Relaxed structures from a DFT study of these cases:
- trimethoxy(phenyl)silane adsorbed on methylated amorphous SiO2 (a model of SiOCH), with 2.8 Si-CH3 and 1.4 OH per nm²
- the reaction O-H* + SiPh(OMe)3 → O-SiPh(OMe)2* + MeOH (SiPh(OMe)3 = trimethoxy(phenyl)silane) on methylated amorphous SiO2 (a model of SiOCH), with 2.8 Si-CH3 and 1.4 OH per nm²

They can include metastable forms and reference structures, such as a clean host or a free molecule. Learned potentials proposed many of the starting structures, and made any amorphous part.

A slab (C13H34O59Si30), relaxed in r2SCAN+rVV10 with the first 34 atoms held:
136
Lattice="12.0481 0 0 -0.1842 12.0409 0 0 0 35" pbc="T T F"
H 6.495 8.504 6
H 1.397 2.37 6.221
H 5.891 4.253 6.189
H 11.44 11.547 6.236
O 0.269 11.59 6.618
O 0.771 2.226 6.933
O 8.161 3.645 7.092
H 10.634 4.226 7.212
Si 6.606 3.958 7.436
Si 6.571 8.685 7.449
Si 0.771 0.764 7.654
O 7.192 10.182 7.744
H 2.94 4.14 7.884
Si 9.444 3.98 8.027
O 5.941 2.668 8.148
O 7.549 7.546 8.092
O 5.076 8.57 8.086
O 2.237 0.405 8.21
O 6.488 5.182 8.481
O 9.145 0.083 8.704
O 11.695 0.874 8.784
O 9.067 5.368 8.81
O 3.884 10.753 8.875
O 9.703 2.679 8.951
Si 7.654 6.183 8.968
Si 7.948 10.878 9
Si 3.326 0.06 9.346
Si 10.2 1.178 9.301
Si 4.285 9.267 9.312
O 8.806 9.659 9.647
O 2.968 8.441 9.835
O 6.863 11.426 10.101
O 5.329 9.28 10.562
O 2.308 11.819 10.685
Si 3.01 4.294 9.33
O 3.004 5.888 9.474
O 4.473 1.163 9.663
Si 5.365 2.515 9.67
O 4.377 3.743 9.993
O 1.793 3.584 10.134
O 7.306 6.46 10.519
Si 2.843 7.025 10.58
O 6.532 2.632 10.81
O 10.319 1.084 10.903
Si 9.196 9.482 11.217
O 1.398 6.806 11.285
O 11.719 3.256 11.534
O 10.669 10.03 11.503
O 4.129 7.031 11.585
Si 1.288 3.312 11.652
O 9.011 7.968 11.722
Si 7.089 11.471 11.714
Si 10.462 2.327 11.933
O 9.038 3.155 11.875
Si 4.964 8.401 11.915
Si 7.574 2.417 12.039
Si 7.667 7.09 11.957
Si 1.995 0.293 12.127
O 7.925 0.851 12.061
O 8.168 10.352 12.099
O 1.962 1.928 12.205
O 0.308 11.832 12.329
O 6.401 7.966 12.518
O 1.685 4.58 12.611
Si 1.156 6.123 12.745
O 5.855 11.27 12.738
Si 11.427 10.613 12.805
O 3.97 9.251 12.862
O 7.98 5.971 13.053
O 0.273 9.364 13.305
O 2.727 11.617 13.259
O 10.766 1.815 13.418
O 11.702 6.123 13.358
O 7.055 2.768 13.534
H 3.974 3.14 13.669
H 9.214 3.902 13.743
O 1.936 7.172 13.73
O 10.423 11.256 13.921
Si 3.349 10.28 13.951
Si 1.138 8.472 14.348
Si 5.962 11.254 14.403
Si 10.317 0.723 14.532
O 9.159 4.285 14.629
H 4.177 5.418 14.606
Si 8.506 5.784 14.587
C 3.711 3.324 14.703
H 7.054 9.12 14.716
H 8.271 10.391 14.726
O 8.759 1.028 14.822
O 6.214 0.734 14.922
Si 7.363 1.879 14.91
Si 11.306 6.473 14.939
O 9.721 6.823 14.938
O 2.274 9.488 14.883
O 4.525 10.722 14.941
H 3.125 1.299 15.061
C 7.266 10.137 15.051
C 3.84 4.601 15.235
O 0.077 7.841 15.391
C 3.231 2.287 15.493
H 6.297 5.43 15.594
H 6.825 7.111 15.731
H 11.344 4.173 15.812
C 7.154 6.071 15.792
O 11.098 0.94 15.914
H 0.851 4.994 16.036
H 12.023 0.678 16.088
C 11.814 5.12 16.07
H 7.235 10.152 16.144
C 7.198 2.777 16.498
H 6.252 3.318 16.548
C 3.525 4.832 16.571
H 8.021 3.457 16.694
C 2.886 2.502 16.833
H 7.488 5.891 16.815
H 0.04 10.492 16.765
O 1.438 0.107 16.898
H 3.634 5.826 16.99
H 11.547 5.375 17.099
H 5.005 0.501 17.341
H 7.182 2.017 17.284
C 3.057 3.789 17.363
H 1.651 10.179 17.444
C 0.817 10.881 17.423
H 4.162 10.91 17.541
Si 2.264 1.132 17.909
C 4.4 11.838 18.066
H 0.203 3.228 18.293
H 11.409 1.67 18.371
H 2.808 3.979 18.402
H 0.408 10.995 18.43
O 3.431 0.33 18.704
H 5.143 11.633 18.837
C 0.068 2.321 18.89
O 1.311 1.663 19.112
H 11.709 2.594 19.862

A slab (C13H34O59Si30), relaxed in r2SCAN+rVV10 with the first 34 atoms held:
136
Lattice="12.0481 0 0 -0.1842 12.0409 0 0 0 35" pbc="T T F"
H 6.495 8.504 6
H 1.397 2.37 6.221
H 5.891 4.253 6.189
H 11.44 11.547 6.236
O 0.269 11.59 6.618
O 0.771 2.226 6.933
O 8.161 3.645 7.092
H 10.634 4.226 7.212
Si 6.606 3.958 7.436
Si 6.571 8.685 7.449
Si 0.771 0.764 7.654
O 7.192 10.182 7.744
H 2.94 4.14 7.884
Si 9.444 3.98 8.027
O 5.941 2.668 8.148
O 7.549 7.546 8.092
O 5.076 8.57 8.086
O 2.237 0.405 8.21
O 6.488 5.182 8.481
O 9.145 0.083 8.704
O 11.695 0.874 8.784
O 9.067 5.368 8.81
O 3.884 10.753 8.875
O 9.703 2.679 8.951
Si 7.654 6.183 8.968
Si 7.948 10.878 9
Si 3.326 0.06 9.346
Si 10.2 1.178 9.301
Si 4.285 9.267 9.312
O 8.806 9.659 9.647
O 2.968 8.441 9.835
O 6.863 11.426 10.101
O 5.329 9.28 10.562
O 2.308 11.819 10.685
Si 3.012 4.294 9.329
O 3.007 5.888 9.474
O 4.473 1.163 9.663
Si 5.366 2.515 9.67
O 4.379 3.743 9.994
O 1.796 3.582 10.131
O 7.306 6.459 10.518
Si 2.843 7.025 10.579
O 6.532 2.63 10.812
O 10.319 1.083 10.903
Si 9.193 9.482 11.218
O 1.394 6.806 11.278
O 11.718 3.257 11.523
O 10.665 10.034 11.507
Si 1.287 3.311 11.648
O 4.126 7.033 11.587
O 9.011 7.967 11.721
Si 7.086 11.471 11.716
Si 10.463 2.329 11.928
O 9.038 3.156 11.871
Si 4.964 8.403 11.917
Si 7.576 2.415 12.039
Si 7.667 7.09 11.956
Si 1.995 0.292 12.127
O 7.93 0.849 12.06
O 8.162 10.349 12.1
O 1.96 1.927 12.202
O 0.306 11.833 12.327
O 6.4 7.963 12.518
O 1.677 4.58 12.606
Si 1.15 6.123 12.737
O 5.855 11.278 12.744
Si 11.424 10.617 12.807
O 3.977 9.253 12.867
O 7.98 5.97 13.052
O 0.268 9.365 13.307
O 2.726 11.613 13.256
O 10.77 1.822 13.414
O 11.697 6.127 13.351
O 7.061 2.767 13.534
H 4.153 3.264 13.475
H 9.217 3.904 13.741
O 1.932 7.17 13.722
O 10.426 11.265 13.925
Si 3.352 10.281 13.957
Si 1.138 8.472 14.342
Si 5.961 11.256 14.411
Si 10.324 0.733 14.532
C 3.857 3.417 14.506
H 4.232 5.531 14.453
O 9.166 4.289 14.626
Si 8.507 5.785 14.585
H 7.071 9.123 14.691
H 8.273 10.406 14.737
O 8.768 1.038 14.826
H 3.37 1.359 14.822
O 6.224 0.734 14.933
Si 7.368 1.882 14.912
Si 11.305 6.475 14.932
O 9.72 6.827 14.936
O 2.276 9.482 14.878
O 4.523 10.73 14.948
C 7.267 10.135 15.048
C 3.914 4.69 15.06
C 3.409 2.346 15.267
O 0.079 7.839 15.389
H 6.315 5.407 15.615
H 6.804 7.102 15.706
H 11.358 4.166 15.784
C 7.158 6.072 15.793
O 11.11 0.958 15.911
H -0.001 0.711 16.044
H 0.855 5.004 16.026
C 11.816 5.116 16.057
H 7.225 10.129 16.14
C 3.552 4.884 16.39
C 7.208 2.782 16.5
C 3.016 2.523 16.599
H 6.242 3.285 16.571
H 0.104 10.496 16.626
O 1.503 0.112 16.708
H 8.008 3.494 16.679
H 3.605 5.875 16.827
H 7.501 5.926 16.818
H 11.54 5.355 17.087
C 3.11 3.808 17.152
H 7.242 2.019 17.282
C 0.867 10.912 17.284
H 1.7 10.215 17.364
Si 2.462 1.091 17.627
O 3.681 0.153 18.147
H 0.425 3.06 18.069
H 2.821 3.97 18.186
H 0.43 11.085 18.271
H 5.081 1.641 18.567
H 11.647 1.593 18.618
H 5.438 12.001 18.746
C 0.406 2.293 18.849
C 4.783 0.64 18.896
O 1.654 1.612 18.947
H 0.206 2.768 19.809
H 4.535 0.676 19.96

A slab (C13H34O59Si30), relaxed in r2SCAN+rVV10 with the first 34 atoms held:
136
Lattice="12.0481 0 0 -0.1842 12.0409 0 0 0 35" pbc="T T F"
H 6.495 8.504 6
H 1.397 2.37 6.221
H 5.891 4.253 6.189
H 11.44 11.547 6.236
O 0.269 11.59 6.618
O 0.771 2.226 6.933
O 8.161 3.645 7.092
H 10.634 4.226 7.212
Si 6.606 3.958 7.436
Si 6.571 8.685 7.449
Si 0.771 0.764 7.654
O 7.192 10.182 7.744
H 2.94 4.14 7.884
Si 9.444 3.98 8.027
O 5.941 2.668 8.148
O 7.549 7.546 8.092
O 5.076 8.57 8.086
O 2.237 0.405 8.21
O 6.488 5.182 8.481
O 9.145 0.083 8.704
O 11.695 0.874 8.784
O 9.067 5.368 8.81
O 3.884 10.753 8.875
O 9.703 2.679 8.951
Si 7.654 6.183 8.968
Si 7.948 10.878 9
Si 3.326 0.06 9.346
Si 10.2 1.178 9.301
Si 4.285 9.267 9.312
O 8.806 9.659 9.647
O 2.968 8.441 9.835
O 6.863 11.426 10.101
O 5.329 9.28 10.562
O 2.308 11.819 10.685
Si 3.014 4.296 9.329
O 3.01 5.889 9.475
O 4.473 1.163 9.661
Si 5.366 2.513 9.669
O 4.381 3.743 9.994
O 1.798 3.586 10.136
O 7.305 6.457 10.518
Si 2.846 7.025 10.58
O 6.53 2.62 10.814
O 10.319 1.085 10.903
Si 9.2 9.475 11.214
O 1.398 6.809 11.279
O 11.717 3.263 11.523
O 10.678 10.017 11.491
O 4.13 7.033 11.587
Si 1.287 3.317 11.651
O 9.013 7.962 11.719
Si 7.094 11.466 11.713
Si 10.459 2.338 11.919
O 9.033 3.159 11.861
Si 4.966 8.402 11.92
Si 7.576 2.411 12.039
Si 7.669 7.086 11.957
Si 1.992 0.293 12.128
O 7.933 0.845 12.073
O 8.174 10.349 12.094
O 1.955 1.93 12.206
O 0.303 11.83 12.329
O 6.405 7.964 12.518
O 1.672 4.586 12.612
Si 1.149 6.134 12.74
O 5.86 11.263 12.737
Si 11.426 10.604 12.796
O 3.978 9.252 12.87
O 7.987 5.963 13.049
O 11.69 6.137 13.339
O 0.266 9.363 13.317
O 2.725 11.616 13.256
O 10.757 1.834 13.411
O 7.073 2.764 13.54
H 4.053 3.683 13.608
O 1.927 7.178 13.731
H 9.212 3.896 13.752
O 10.384 11.25 13.879
Si 3.348 10.28 13.956
Si 1.134 8.476 14.365
Si 5.968 11.243 14.401
Si 10.33 0.707 14.495
O 9.162 4.279 14.638
Si 8.5 5.779 14.588
H 3.574 1.505 14.681
C 3.82 3.638 14.665
H 8.265 10.346 14.667
H 7.031 9.095 14.759
O 6.255 0.718 14.922
O 8.8 1.06 14.873
Si 7.379 1.883 14.918
H 3.982 5.76 14.937
Si 11.302 6.473 14.925
O 9.715 6.814 14.943
O 2.268 9.499 14.888
O 4.521 10.744 14.941
C 7.27 10.121 15.043
C 3.549 2.414 15.266
C 3.791 4.806 15.418
O 0.065 7.833 15.392
H 11.549 4.124 15.543
H 6.288 5.411 15.578
H 6.786 7.09 15.72
O 11.3 0.777 15.789
C 7.139 6.059 15.781
C 11.818 5.073 16.005
H 7.291 10.181 16.135
H 0.85 5.103 16.164
H 11.36 1.609 16.261
C 7.171 2.789 16.498
H 6.219 3.322 16.511
C 3.267 2.356 16.626
H 7.979 3.481 16.714
C 3.522 4.768 16.792
H 7.465 5.885 16.808
H 11.336 5.134 16.983
O 4.22 7.473 17.004
H 3.064 1.399 17.093
H 5.204 9.264 17.103
H 7.132 2.033 17.287
H 3.452 9.371 17.337
C 3.265 3.522 17.383
C 4.342 8.782 17.561
Si 3.472 6.293 17.835
O 1.967 6.805 18.187
H 3.071 3.462 18.45
H 4.486 8.739 18.646
H 5.693 4.675 18.764
H 0.947 5.158 18.952
H 6.213 6.337 19.12
C 1.13 6.216 19.167
H 0.176 6.744 19.154
O 4.17 6 19.29
C 5.51 5.547 19.401
H 1.574 6.3 20.162
H 5.691 5.269 20.44

A slab (C13H34O59Si30), relaxed in r2SCAN+rVV10 with the first 34 atoms held:
136
Lattice="12.0481 0 0 -0.1842 12.0409 0 0 0 35" pbc="T T F"
H 6.495 8.504 6
H 1.397 2.37 6.221
H 5.891 4.253 6.189
H 11.44 11.547 6.236
O 0.269 11.59 6.618
O 0.771 2.226 6.933
O 8.161 3.645 7.092
H 10.634 4.226 7.212
Si 6.606 3.958 7.436
Si 6.571 8.685 7.449
Si 0.771 0.764 7.654
O 7.192 10.182 7.744
H 2.94 4.14 7.884
Si 9.444 3.98 8.027
O 5.941 2.668 8.148
O 7.549 7.546 8.092
O 5.076 8.57 8.086
O 2.237 0.405 8.21
O 6.488 5.182 8.481
O 9.145 0.083 8.704
O 11.695 0.874 8.784
O 9.067 5.368 8.81
O 3.884 10.753 8.875
O 9.703 2.679 8.951
Si 7.654 6.183 8.968
Si 7.948 10.878 9
Si 3.326 0.06 9.346
Si 10.2 1.178 9.301
Si 4.285 9.267 9.312
O 8.806 9.659 9.647
O 2.968 8.441 9.835
O 6.863 11.426 10.101
O 5.329 9.28 10.562
O 2.308 11.819 10.685
Si 3.006 4.296 9.33
O 3.001 5.889 9.482
O 4.475 1.164 9.666
Si 5.368 2.519 9.675
O 4.373 3.742 9.993
O 1.787 3.586 10.135
O 7.297 6.47 10.513
Si 2.842 7.027 10.586
O 6.526 2.657 10.826
O 10.33 1.079 10.901
Si 9.2 9.479 11.213
O 1.4 6.806 11.296
O 10.688 10.005 11.469
O 11.719 3.249 11.553
O 4.126 7.039 11.593
Si 1.287 3.311 11.653
O 9.009 7.968 11.722
Si 7.099 11.476 11.716
Si 10.469 2.308 11.944
O 9.052 3.15 11.892
Si 4.967 8.407 11.92
O 7.943 0.86 12.005
Si 7.581 2.418 12.045
Si 7.664 7.093 11.952
Si 2.003 0.296 12.127
O 8.186 10.362 12.099
O 1.965 1.931 12.209
O 0.318 11.822 12.309
O 6.404 7.974 12.52
O 1.681 4.575 12.618
Si 1.154 6.119 12.753
Si 11.469 10.571 12.76
O 5.884 11.305 12.773
O 3.986 9.268 12.87
O 7.971 5.959 13.029
O 0.344 9.33 13.225
O 2.73 11.63 13.268
O 10.785 1.757 13.417
O 11.701 6.126 13.361
H 4.384 3.966 13.526
O 7.087 2.729 13.558
H 9.218 3.927 13.676
O 1.948 7.148 13.749
O 10.477 11.174 13.904
H 4.304 2.241 13.967
Si 3.355 10.293 13.958
C 4.062 3.255 14.29
Si 1.153 8.465 14.331
H 2.98 3.338 14.414
Si 5.969 11.271 14.441
Si 10.305 0.628 14.482
O 9.211 4.301 14.568
Si 8.503 5.774 14.563
O 8.73 0.854 14.677
H 8.244 10.297 14.714
H 6.958 9.097 14.784
Si 7.429 1.83 14.921
Si 11.28 6.498 14.933
O 9.693 6.846 14.915
O 2.276 9.49 14.882
O 6.215 0.746 15.001
O 4.518 10.744 14.958
C 7.239 10.109 15.081
O 0.056 7.874 15.36
O 4.756 3.533 15.509
H 6.291 5.345 15.498
H 3.838 6.616 15.595
C 7.12 6.011 15.741
H 6.766 7.043 15.678
H 11.38 4.198 15.787
O 10.986 0.866 15.923
H 11.909 0.672 16.111
C 11.763 5.168 16.101
H 0.803 5.115 16.189
H 7.247 10.156 16.173
H 4.099 0.966 16.339
C 7.656 2.666 16.532
H 8.696 2.968 16.647
C 3.491 6.463 16.621
H 7.004 3.516 16.695
O 2.965 5.148 16.785
H 7.417 5.824 16.774
H 2.691 7.174 16.831
C 3.189 1.112 16.914
Si 3.913 3.821 16.874
H 2.558 11.054 16.971
H 11.367 5.386 17.097
C 2.425 0.006 17.268
H 7.422 1.923 17.299
C 2.799 2.405 17.29
H 4.322 6.646 17.309
C 1.258 0.178 18.007
C 1.617 2.559 18.024
O 5.094 4.056 17.979
H 1.288 3.553 18.308
H 0.476 11.358 18.286
C 0.852 1.456 18.382
H 11.98 1.59 18.938
C 4.793 4.269 19.35
H 4.16 5.152 19.487
H 4.283 3.402 19.781
H 5.732 4.425 19.88

A slab (C13H34O59Si30), relaxed in r2SCAN+rVV10 with the first 34 atoms held:
136
Lattice="12.0481 0 0 -0.1842 12.0409 0 0 0 35" pbc="T T F"
H 6.495 8.504 6
H 1.397 2.37 6.221
H 5.891 4.253 6.189
H 11.44 11.547 6.236
O 0.269 11.59 6.618
O 0.771 2.226 6.933
O 8.161 3.645 7.092
H 10.634 4.226 7.212
Si 6.606 3.958 7.436
Si 6.571 8.685 7.449
Si 0.771 0.764 7.654
O 7.192 10.182 7.744
H 2.94 4.14 7.884
Si 9.444 3.98 8.027
O 5.941 2.668 8.148
O 7.549 7.546 8.092
O 5.076 8.57 8.086
O 2.237 0.405 8.21
O 6.488 5.182 8.481
O 9.145 0.083 8.704
O 11.695 0.874 8.784
O 9.067 5.368 8.81
O 3.884 10.753 8.875
O 9.703 2.679 8.951
Si 7.654 6.183 8.968
Si 7.948 10.878 9
Si 3.326 0.06 9.346
Si 10.2 1.178 9.301
Si 4.285 9.267 9.312
O 8.806 9.659 9.647
O 2.968 8.441 9.835
O 6.863 11.426 10.101
O 5.329 9.28 10.562
O 2.308 11.819 10.685
Si 3.011 4.293 9.329
O 3.003 5.887 9.477
O 4.473 1.163 9.663
Si 5.366 2.515 9.669
O 4.379 3.743 9.994
O 1.796 3.576 10.13
O 7.307 6.459 10.519
Si 2.841 7.025 10.58
O 6.533 2.633 10.808
O 10.32 1.085 10.903
Si 9.194 9.483 11.219
O 1.394 6.807 11.281
O 11.719 3.258 11.526
O 10.664 10.035 11.51
Si 1.288 3.309 11.648
O 4.126 7.033 11.587
O 9.012 7.968 11.721
Si 7.087 11.473 11.715
Si 10.464 2.329 11.93
O 9.039 3.156 11.875
Si 4.965 8.402 11.917
Si 7.575 2.416 12.037
Si 7.669 7.09 11.956
Si 1.995 0.29 12.128
O 7.93 0.852 12.056
O 8.162 10.35 12.1
O 1.959 1.925 12.205
O 0.309 11.826 12.332
O 6.402 7.963 12.517
O 1.685 4.578 12.604
Si 1.155 6.12 12.74
O 5.855 11.283 12.745
Si 11.424 10.613 12.813
O 3.982 9.253 12.871
O 7.984 5.972 13.052
O 0.262 9.358 13.315
O 2.729 11.612 13.256
O 10.774 1.818 13.414
O 11.704 6.114 13.36
O 7.052 2.768 13.53
H 4.118 3.268 13.505
H 9.217 3.904 13.73
O 1.936 7.168 13.724
O 10.426 11.264 13.93
Si 3.354 10.28 13.959
Si 1.14 8.467 14.347
Si 5.96 11.26 14.411
Si 10.318 0.734 14.532
C 3.834 3.402 14.542
H 4.213 5.516 14.525
O 9.168 4.284 14.618
Si 8.513 5.782 14.585
H 7.064 9.126 14.696
H 8.27 10.406 14.732
O 8.758 1.034 14.808
H 3.345 1.341 14.825
O 6.218 0.738 14.938
Si 7.364 1.884 14.907
Si 11.312 6.463 14.942
O 9.728 6.82 14.942
O 2.276 9.481 14.878
C 7.266 10.139 15.049
O 4.522 10.733 14.951
C 3.901 4.664 15.12
C 3.394 2.318 15.289
O 0.088 7.828 15.396
H 6.32 5.402 15.616
H 6.81 7.097 15.707
H 11.354 4.157 15.805
C 7.164 6.067 15.793
O 11.086 0.965 15.918
H 0.855 4.987 16.045
H 12.021 0.715 16.069
C 11.817 5.106 16.072
H 7.228 10.135 16.142
C 7.219 2.783 16.497
C 3.558 4.834 16.458
C 3.019 2.47 16.629
H 6.248 3.276 16.585
H 0.039 10.485 16.593
O 1.438 0.098 16.719
H 8.015 3.502 16.664
H 7.508 5.921 16.818
H 3.621 5.816 16.913
H 11.541 5.353 17.1
C 3.125 3.744 17.206
H 7.273 2.021 17.278
H 1.624 10.189 17.348
C 0.793 10.888 17.268
Si 2.462 1.021 17.632
H 5.502 12.023 17.756
O 3.662 0.03 18.079
H 2.853 3.886 18.247
H 0.492 3.101 18.336
H 0.342 11.045 18.252
C 4.972 0.413 18.461
H 5.098 1.499 18.461
H 11.713 1.544 18.505
C 0.437 2.187 18.936
O 1.696 1.52 18.984
H 5.179 0.033 19.463
H 0.159 2.449 19.956

A slab (C13H34O59Si30), relaxed in r2SCAN+rVV10 with the first 34 atoms held:
136
Lattice="12.0481 0 0 -0.1842 12.0409 0 0 0 35" pbc="T T F"
H 6.495 8.504 6
H 1.397 2.37 6.221
H 5.891 4.253 6.189
H 11.44 11.547 6.236
O 0.269 11.59 6.618
O 0.771 2.226 6.933
O 8.161 3.645 7.092
H 10.634 4.226 7.212
Si 6.606 3.958 7.436
Si 6.571 8.685 7.449
Si 0.771 0.764 7.654
O 7.192 10.182 7.744
H 2.94 4.14 7.884
Si 9.444 3.98 8.027
O 5.941 2.668 8.148
O 7.549 7.546 8.092
O 5.076 8.57 8.086
O 2.237 0.405 8.21
O 6.488 5.182 8.481
O 9.145 0.083 8.704
O 11.695 0.874 8.784
O 9.067 5.368 8.81
O 3.884 10.753 8.875
O 9.703 2.679 8.951
Si 7.654 6.183 8.968
Si 7.948 10.878 9
Si 3.326 0.06 9.346
Si 10.2 1.178 9.301
Si 4.285 9.267 9.312
O 8.806 9.659 9.647
O 2.968 8.441 9.835
O 6.863 11.426 10.101
O 5.329 9.28 10.562
O 2.308 11.819 10.685
Si 3.01 4.294 9.329
O 3.004 5.888 9.473
O 4.473 1.163 9.663
Si 5.365 2.515 9.67
O 4.378 3.743 9.993
O 1.794 3.584 10.135
O 7.305 6.46 10.518
Si 2.843 7.024 10.579
O 6.532 2.632 10.811
O 10.317 1.083 10.903
Si 9.195 9.481 11.217
O 1.398 6.806 11.284
O 11.718 3.256 11.53
O 10.669 10.029 11.505
O 4.129 7.031 11.584
Si 1.287 3.312 11.652
O 9.011 7.967 11.722
Si 7.088 11.47 11.714
Si 10.462 2.326 11.932
O 9.037 3.154 11.875
Si 4.964 8.401 11.915
Si 7.573 2.416 12.04
Si 7.667 7.089 11.956
Si 1.994 0.293 12.126
O 7.924 0.85 12.063
O 8.168 10.352 12.1
O 1.961 1.928 12.204
O 0.306 11.833 12.326
O 6.401 7.965 12.519
O 1.68 4.58 12.612
Si 1.153 6.123 12.743
O 5.855 11.268 12.738
Si 11.427 10.614 12.805
O 3.971 9.25 12.863
O 7.981 5.969 13.051
O 0.275 9.366 13.305
O 2.724 11.614 13.258
O 10.769 1.815 13.417
O 11.698 6.128 13.352
O 7.056 2.768 13.536
H 4.013 3.132 13.63
H 9.217 3.9 13.74
O 1.933 7.17 13.731
O 10.425 11.258 13.922
Si 3.348 10.278 13.952
Si 1.138 8.472 14.347
Si 5.962 11.252 14.402
Si 10.321 0.725 14.533
O 9.162 4.283 14.626
H 4.196 5.415 14.559
Si 8.505 5.78 14.585
C 3.742 3.319 14.662
H 7.064 9.119 14.71
H 8.271 10.398 14.741
O 8.763 1.03 14.82
O 6.218 0.732 14.922
Si 7.366 1.879 14.911
Si 11.303 6.475 14.934
O 9.718 6.821 14.939
O 2.275 9.485 14.885
O 4.523 10.724 14.941
H 3.166 1.292 15.025
C 7.264 10.135 15.054
C 3.861 4.599 15.19
O 0.074 7.842 15.389
C 3.263 2.282 15.453
H 6.309 5.392 15.602
H 6.791 7.089 15.7
H 11.354 4.169 15.79
C 7.148 6.06 15.787
O 11.1 0.944 15.914
H 0.857 4.998 16.019
H 12.028 0.687 16.084
C 11.819 5.117 16.057
H 7.221 10.143 16.146
C 7.202 2.768 16.504
C 3.534 4.833 16.523
H 6.233 3.266 16.582
H 7.999 3.483 16.685
H 0.07 10.483 16.719
C 2.909 2.5 16.791
H 7.486 5.913 16.814
O 1.453 0.108 16.865
H 3.634 5.83 16.938
H 11.554 5.361 17.089
H 4.981 0.497 17.251
H 7.242 2.004 17.285
C 3.069 3.79 17.316
C 0.821 10.89 17.398
H 1.656 10.193 17.465
H 4.281 10.886 17.633
Si 2.288 1.132 17.871
H 0.17 3.07 18.041
C 4.452 11.88 18.054
H 2.811 3.983 18.353
H 0.373 11.023 18.386
H 11.375 1.589 18.526
O 3.451 0.328 18.667
C 0.087 2.314 18.828
H 5.225 11.816 18.821
O 1.335 1.674 19.07
H 11.824 2.799 19.753

A slab (C4H20O56Si29), relaxed in r2SCAN+rVV10 with the first 34 atoms held:
109
Lattice="12.0481 0 0 -0.1842 12.0409 0 0 0 35" pbc="T T F"
H 6.495 8.504 6
H 1.397 2.37 6.221
H 5.891 4.253 6.189
H 11.44 11.547 6.236
O 0.269 11.59 6.618
O 0.771 2.226 6.933
O 8.161 3.645 7.092
H 10.634 4.226 7.212
Si 6.606 3.958 7.436
Si 6.571 8.685 7.449
Si 0.771 0.764 7.654
O 7.192 10.182 7.744
H 2.94 4.14 7.884
Si 9.444 3.98 8.027
O 5.941 2.668 8.148
O 7.549 7.546 8.092
O 5.076 8.57 8.086
O 2.237 0.405 8.21
O 6.488 5.182 8.481
O 9.145 0.083 8.704
O 11.695 0.874 8.784
O 9.067 5.368 8.81
O 3.884 10.753 8.875
O 9.703 2.679 8.951
Si 7.654 6.183 8.968
Si 7.948 10.878 9
Si 3.326 0.06 9.346
Si 10.2 1.178 9.301
Si 4.285 9.267 9.312
O 8.806 9.659 9.647
O 2.968 8.441 9.835
O 6.863 11.426 10.101
O 5.329 9.28 10.562
O 2.308 11.819 10.685
Si 3.014 4.297 9.331
O 3.009 5.892 9.47
O 4.473 1.164 9.662
Si 5.367 2.515 9.67
O 4.383 3.745 9.99
O 1.801 3.595 10.151
O 7.306 6.466 10.515
Si 2.848 7.024 10.581
O 6.538 2.628 10.808
O 10.324 1.084 10.903
Si 9.201 9.482 11.212
O 1.407 6.794 11.293
O 11.728 3.255 11.547
O 10.68 10.029 11.476
O 4.136 7.032 11.582
Si 1.3 3.315 11.668
O 9.018 7.969 11.72
Si 7.092 11.467 11.715
Si 10.469 2.326 11.932
O 9.043 3.151 11.877
Si 4.968 8.401 11.918
Si 7.577 2.413 12.039
Si 7.673 7.092 11.952
Si 2.008 0.295 12.132
O 7.931 0.847 12.064
O 8.18 10.355 12.097
O 1.969 1.929 12.216
O 0.317 11.833 12.334
O 6.408 7.967 12.517
O 1.688 4.574 12.643
O 5.863 11.263 12.744
Si 1.158 6.121 12.755
Si 11.437 10.602 12.779
O 3.972 9.249 12.865
O 7.999 5.962 13.033
O 0.28 9.353 13.279
O 2.734 11.619 13.265
O 10.765 1.803 13.418
O 11.699 6.124 13.36
O 7.067 2.762 13.538
H 9.219 3.892 13.736
O 1.932 7.17 13.744
O 10.418 11.235 13.89
Si 3.354 10.279 13.957
Si 1.134 8.477 14.345
Si 5.964 11.247 14.41
Si 10.308 0.691 14.505
O 9.169 4.278 14.621
Si 8.5 5.77 14.573
H 7.062 9.116 14.71
H 8.276 10.385 14.726
O 8.768 1.015 14.833
O 6.219 0.73 14.925
Si 7.37 1.869 14.909
Si 11.298 6.482 14.939
O 2.258 9.505 14.88
O 4.53 10.711 14.949
O 9.707 6.809 14.952
C 7.272 10.13 15.052
O 0.056 7.858 15.379
H 6.251 5.409 15.468
C 7.099 6.044 15.726
H 6.773 7.084 15.654
H 11.396 4.178 15.801
O 11.119 0.873 15.893
H 11.991 0.485 15.973
H 0.875 5.05 16.048
C 11.834 5.138 16.073
H 7.241 10.138 16.144
C 7.227 2.767 16.499
H 6.277 3.297 16.573
H 8.044 3.459 16.677
H 7.374 5.856 16.764
H 11.55 5.371 17.102
H 7.238 2.006 17.284
